Relaxed structures from a DFT study of La2O3 (P-3m1); A-type structure, in tension along [10-10]

They can include metastable forms, forms that only their symmetry keeps from distorting, and reference structures, such as a clean host or a free molecule. Many lattices were held, and may come from another functional.

The crystal (La2O3), relaxed in r2SCAN with its tensile strain held at 1% and its other strains free:
{"group": "C2/m", "cell": {"a": 6.88, "b": 3.909, "c": 6.111, "beta": 90.47}, "sites": [["La", "4i", 0.1639, 0.5, 0.2462], ["O", "2a", 0, 0, 0], ["O", "4i", 0.166, 0.5, 0.6463]]}

The crystal (La2O3), relaxed in r2SCAN with its tensile strain held at 2.5% and its other strains free:
{"group": "C2/m", "cell": {"a": 6.983, "b": 3.875, "c": 6.096, "beta": 91.18}, "sites": [["La", "4i", 0.1598, 0.5, 0.2465], ["O", "2a", 0, 0, 0], ["O", "4i", 0.1653, 0.5, 0.6467]]}

The crystal (La2O3), relaxed in r2SCAN with its tensile strain held at 5% and its other strains free:
{"group": "C2/m", "cell": {"a": 7.153, "b": 3.822, "c": 6.081, "beta": 92.4}, "sites": [["La", "4i", 0.1534, 0.5, 0.2474], ["O", "2a", 0, 0, 0], ["O", "4i", 0.1647, 0.5, 0.6474]]}

The crystal (La2O3), relaxed in r2SCAN with its tensile strain held at 7.5% and its other strains free:
{"group": "C2/m", "cell": {"a": 7.323, "b": 3.775, "c": 6.074, "beta": 93.58}, "sites": [["La", "4i", 0.1476, 0.5, 0.2488], ["O", "2a", 0, 0, 0], ["O", "4i", 0.1645, 0.5, 0.6477]]}

The crystal (La2O3), relaxed in r2SCAN with its tensile strain held at 10% and its other strains free:
{"group": "C2/m", "cell": {"a": 7.493, "b": 3.734, "c": 6.075, "beta": 94.73}, "sites": [["La", "4i", 0.1422, 0.5, 0.2506], ["O", "2a", 0, 0, 0], ["O", "4i", 0.1646, 0.5, 0.648]]}

The crystal (La2O3), relaxed in r2SCAN with its tensile strain held at 12.5% and its other strains free:
{"group": "C2/m", "cell": {"a": 7.664, "b": 3.698, "c": 6.078, "beta": 95.83}, "sites": [["La", "4i", 0.1376, 0.5, 0.2526], ["O", "2a", 0, 0, 0], ["O", "4i", 0.1652, 0.5, 0.6484]]}

The crystal (La2O3), relaxed in r2SCAN with its tensile strain held at 15% and its other strains free:
{"group": "C2/m", "cell": {"a": 7.834, "b": 3.667, "c": 6.084, "beta": 96.92}, "sites": [["La", "4i", 0.1337, 0.5, 0.2547], ["O", "2a", 0, 0, 0], ["O", "4i", 0.1661, 0.5, 0.6488]]}

The crystal (La2O3), relaxed in r2SCAN with its tensile strain held at 17.5% and its other strains free:
{"group": "C2/m", "cell": {"a": 8.004, "b": 3.641, "c": 6.082, "beta": 97.92}, "sites": [["La", "4i", 0.1306, 0.5, 0.2565], ["O", "2a", 0, 0, 0], ["O", "4i", 0.1672, 0.5, 0.6493]]}

The crystal (La2O3), relaxed in r2SCAN with its tensile strain held at 20% and its other strains free:
{"group": "C2/m", "cell": {"a": 8.175, "b": 3.624, "c": 6.059, "beta": 98.71}, "sites": [["La", "4i", 0.1289, 0.5, 0.2576], ["O", "2a", 0, 0, 0], ["O", "4i", 0.1684, 0.5, 0.6498]]}

The crystal (La2O3), relaxed in r2SCAN with its tensile strain held at 22.5% and its other strains free:
{"group": "C2/m", "cell": {"a": 8.345, "b": 3.618, "c": 6.001, "beta": 99.17}, "sites": [["La", "4i", 0.1289, 0.5, 0.2576], ["O", "2a", 0, 0, 0], ["O", "4i", 0.1696, 0.5, 0.6511]]}

The crystal (La2O3), relaxed in r2SCAN with its tensile strain held at 27.5% and its other strains free:
{"group": "C2/m", "cell": {"a": 8.686, "b": 3.685, "c": 5.545, "beta": 98.13}, "sites": [["La", "4i", 0.1376, 0.5, 0.2456], ["O", "2a", 0, 0, 0], ["O", "4i", 0.1752, 0.5, 0.6684]]}

The crystal (La2O3), relaxed in r2SCAN with its tensile strain held at 26.25% and its other strains free:
{"group": "C2/m", "cell": {"a": 8.6, "b": 3.645, "c": 5.763, "beta": 98.93}, "sites": [["La", "4i", 0.1338, 0.5, 0.2522], ["O", "2a", 0, 0, 0], ["O", "4i", 0.1733, 0.5, 0.6593]]}

The crystal (La2O3), relaxed in r2SCAN with its tensile strain held at 25% and its other strains free:
{"group": "C2/m", "cell": {"a": 8.515, "b": 3.628, "c": 5.876, "beta": 99.21}, "sites": [["La", "4i", 0.1313, 0.5, 0.2552], ["O", "2a", 0, 0, 0], ["O", "4i", 0.1718, 0.5, 0.6553]]}

The crystal (La2O3), relaxed in r2SCAN with its tensile strain held at 24% and its other strains free:
{"group": "C2/m", "cell": {"a": 8.447, "b": 3.623, "c": 5.928, "beta": 99.22}, "sites": [["La", "4i", 0.1303, 0.5, 0.2562], ["O", "2a", 0, 0, 0], ["O", "4i", 0.1711, 0.5, 0.6539]]}

The crystal (La2O3), relaxed in PBEsol with its tensile strain held at 1% and its other strains free:
{"group": "C2/m", "cell": {"a": 6.83, "b": 3.881, "c": 6.025, "beta": 90.44}, "sites": [["La", "4i", 0.164, 0.5, 0.2454], ["O", "2a", 0, 0, 0], ["O", "4i", 0.166, 0.5, 0.6463]]}

The crystal (La2O3), relaxed in PBEsol with its tensile strain held at 2.5% and its other strains free:
{"group": "C2/m", "cell": {"a": 6.932, "b": 3.848, "c": 6.008, "beta": 91.1}, "sites": [["La", "4i", 0.1602, 0.5, 0.2456], ["O", "2a", 0, 0, 0], ["O", "4i", 0.1652, 0.5, 0.6468]]}

The crystal (La2O3), relaxed in PBEsol with its tensile strain held at 5% and its other strains free:
{"group": "C2/m", "cell": {"a": 7.101, "b": 3.796, "c": 5.992, "beta": 92.26}, "sites": [["La", "4i", 0.1539, 0.5, 0.2465], ["O", "2a", 0, 0, 0], ["O", "4i", 0.1645, 0.5, 0.6475]]}

The crystal (La2O3), relaxed in PBEsol with its tensile strain held at 7.5% and its other strains free:
{"group": "C2/m", "cell": {"a": 7.27, "b": 3.75, "c": 5.986, "beta": 93.41}, "sites": [["La", "4i", 0.1482, 0.5, 0.2479], ["O", "2a", 0, 0, 0], ["O", "4i", 0.1643, 0.5, 0.648]]}

The crystal (La2O3), relaxed in PBEsol with its tensile strain held at 10% and its other strains free:
{"group": "C2/m", "cell": {"a": 7.439, "b": 3.709, "c": 5.987, "beta": 94.54}, "sites": [["La", "4i", 0.1429, 0.5, 0.2497], ["O", "2a", 0, 0, 0], ["O", "4i", 0.1644, 0.5, 0.6484]]}

The crystal (La2O3), relaxed in PBEsol with its tensile strain held at 12.5% and its other strains free:
{"group": "C2/m", "cell": {"a": 7.608, "b": 3.673, "c": 5.996, "beta": 95.63}, "sites": [["La", "4i", 0.1383, 0.5, 0.2519], ["O", "2a", 0, 0, 0], ["O", "4i", 0.165, 0.5, 0.6487]]}

The crystal (La2O3), relaxed in PBEsol with its tensile strain held at 15% and its other strains free:
{"group": "C2/m", "cell": {"a": 7.777, "b": 3.64, "c": 6.007, "beta": 96.75}, "sites": [["La", "4i", 0.1341, 0.5, 0.254], ["O", "2a", 0, 0, 0], ["O", "4i", 0.1659, 0.5, 0.6491]]}

The crystal (La2O3), relaxed in PBEsol with its tensile strain held at 17.5% and its other strains free:
{"group": "C2/m", "cell": {"a": 7.946, "b": 3.611, "c": 6.016, "beta": 97.82}, "sites": [["La", "4i", 0.1306, 0.5, 0.2561], ["O", "2a", 0, 0, 0], ["O", "4i", 0.1671, 0.5, 0.6494]]}

The crystal (La2O3), relaxed in PBEsol with its tensile strain held at 20% and its other strains free:
{"group": "C2/m", "cell": {"a": 8.115, "b": 3.597, "c": 5.978, "beta": 98.48}, "sites": [["La", "4i", 0.1295, 0.5, 0.2566], ["O", "2a", 0, 0, 0], ["O", "4i", 0.1682, 0.5, 0.6504]]}

The crystal (La2O3), relaxed in PBEsol with its tensile strain held at 22.5% and its other strains free:
{"group": "C2/m", "cell": {"a": 8.284, "b": 3.588, "c": 5.937, "beta": 99.04}, "sites": [["La", "4i", 0.1288, 0.5, 0.2572], ["O", "2a", 0, 0, 0], ["O", "4i", 0.1698, 0.5, 0.6518]]}

The crystal (La2O3), relaxed in PBEsol with its tensile strain held at 25% and its other strains free:
{"group": "C2/m", "cell": {"a": 8.453, "b": 3.602, "c": 5.805, "beta": 99.02}, "sites": [["La", "4i", 0.1317, 0.5, 0.2544], ["O", "2a", 0, 0, 0], ["O", "4i", 0.172, 0.5, 0.656]]}

The crystal (La2O3), relaxed in PBEsol with its tensile strain held at 27.5% and its other strains free:
{"group": "C2/m", "cell": {"a": 8.622, "b": 3.673, "c": 5.405, "beta": 97.57}, "sites": [["La", "4i", 0.1387, 0.5, 0.2424], ["O", "2a", 0, 0, 0], ["O", "4i", 0.1758, 0.5, 0.6734]]}

The crystal (La2O3), relaxed in PBEsol with its tensile strain held at 26.25% and its other strains free:
{"group": "C2/m", "cell": {"a": 8.538, "b": 3.636, "c": 5.609, "beta": 98.25}, "sites": [["La", "4i", 0.1359, 0.5, 0.2486], ["O", "2a", 0, 0, 0], ["O", "4i", 0.1738, 0.5, 0.6633]]}

The crystal (La2O3), relaxed in PBEsol with its tensile strain held at 25.62% and its other strains free:
{"group": "C2/m", "cell": {"a": 8.495, "b": 3.611, "c": 5.74, "beta": 98.83}, "sites": [["La", "4i", 0.1331, 0.5, 0.2526], ["O", "2a", 0, 0, 0], ["O", "4i", 0.1728, 0.5, 0.6584]]}

The crystal (La2O3), relaxed in PBEsol with its tensile strain held at 23.84% and its other strains free:
{"group": "C2/m", "cell": {"a": 8.375, "b": 3.592, "c": 5.876, "beta": 99.12}, "sites": [["La", "4i", 0.1301, 0.5, 0.256], ["O", "2a", 0, 0, 0], ["O", "4i", 0.1711, 0.5, 0.6539]]}

The crystal (La2O3), relaxed in RPBE with its tensile strain held at 1% and its other strains free:
{"group": "C2/m", "cell": {"a": 6.93, "b": 3.933, "c": 6.279, "beta": 90.7}, "sites": [["La", "4i", 0.1628, 0.5, 0.249], ["O", "2a", 0, 0, 0], ["O", "4i", 0.1664, 0.5, 0.645]]}

The crystal (La2O3), relaxed in RPBE with its tensile strain held at 2.5% and its other strains free:
{"group": "C2/m", "cell": {"a": 7.033, "b": 3.891, "c": 6.277, "beta": 91.7}, "sites": [["La", "4i", 0.1574, 0.5, 0.2495], ["O", "2a", 0, 0, 0], ["O", "4i", 0.1661, 0.5, 0.6451]]}

The crystal (La2O3), relaxed in RPBE with its tensile strain held at 5% and its other strains free:
{"group": "C2/m", "cell": {"a": 7.205, "b": 3.832, "c": 6.282, "beta": 93.27}, "sites": [["La", "4i", 0.1495, 0.5, 0.2509], ["O", "2a", 0, 0, 0], ["O", "4i", 0.166, 0.5, 0.6451]]}

The crystal (La2O3), relaxed in RPBE with its tensile strain held at 7.5% and its other strains free:
{"group": "C2/m", "cell": {"a": 7.376, "b": 3.782, "c": 6.297, "beta": 94.74}, "sites": [["La", "4i", 0.1426, 0.5, 0.253], ["O", "2a", 0, 0, 0], ["O", "4i", 0.1663, 0.5, 0.6449]]}

The crystal (La2O3), relaxed in RPBE with its tensile strain held at 10% and its other strains free:
{"group": "C2/m", "cell": {"a": 7.548, "b": 3.738, "c": 6.319, "beta": 96.17}, "sites": [["La", "4i", 0.1365, 0.5, 0.2554], ["O", "2a", 0, 0, 0], ["O", "4i", 0.1671, 0.5, 0.6447]]}

The crystal (La2O3), relaxed in RPBE with its tensile strain held at 12.5% and its other strains free:
{"group": "C2/m", "cell": {"a": 7.719, "b": 3.702, "c": 6.339, "beta": 97.52}, "sites": [["La", "4i", 0.1315, 0.5, 0.2579], ["O", "2a", 0, 0, 0], ["O", "4i", 0.168, 0.5, 0.6444]]}

The crystal (La2O3), relaxed in RPBE with its tensile strain held at 15% and its other strains free:
{"group": "C2/m", "cell": {"a": 7.891, "b": 3.671, "c": 6.355, "beta": 98.77}, "sites": [["La", "4i", 0.1273, 0.5, 0.2603], ["O", "2a", 0, 0, 0], ["O", "4i", 0.1692, 0.5, 0.6441]]}

The crystal (La2O3), relaxed in RPBE with its tensile strain held at 17.5% and its other strains free:
{"group": "C2/m", "cell": {"a": 8.062, "b": 3.648, "c": 6.36, "beta": 99.85}, "sites": [["La", "4i", 0.1245, 0.5, 0.2621], ["O", "2a", 0, 0, 0], ["O", "4i", 0.1705, 0.5, 0.6439]]}

The crystal (La2O3), relaxed in RPBE with its tensile strain held at 20% and its other strains free:
{"group": "C2/m", "cell": {"a": 8.234, "b": 3.633, "c": 6.35, "beta": 100.76}, "sites": [["La", "4i", 0.1232, 0.5, 0.2635], ["O", "2a", 0, 0, 0], ["O", "4i", 0.1719, 0.5, 0.6437]]}

The crystal (La2O3), relaxed in RPBE with its tensile strain held at 22.5% and its other strains free:
{"group": "C2/m", "cell": {"a": 8.406, "b": 3.622, "c": 6.332, "beta": 101.51}, "sites": [["La", "4i", 0.1232, 0.5, 0.2642], ["O", "2a", 0, 0, 0], ["O", "4i", 0.1738, 0.5, 0.6438]]}

The crystal (La2O3), relaxed in RPBE with its tensile strain held at 27.5% and its other strains free:
{"group": "C2/m", "cell": {"a": 8.749, "b": 3.62, "c": 6.267, "beta": 102.63}, "sites": [["La", "4i", 0.1274, 0.5, 0.2635], ["O", "2a", 0, 0, 0], ["O", "4i", 0.1792, 0.5, 0.6447]]}

The crystal (La2O3), relaxed in RPBE with its tensile strain held at 25% and its other strains free:
{"group": "C2/m", "cell": {"a": 8.577, "b": 3.619, "c": 6.306, "beta": 102.16}, "sites": [["La", "4i", 0.1247, 0.5, 0.2643], ["O", "2a", 0, 0, 0], ["O", "4i", 0.1764, 0.5, 0.6441]]}
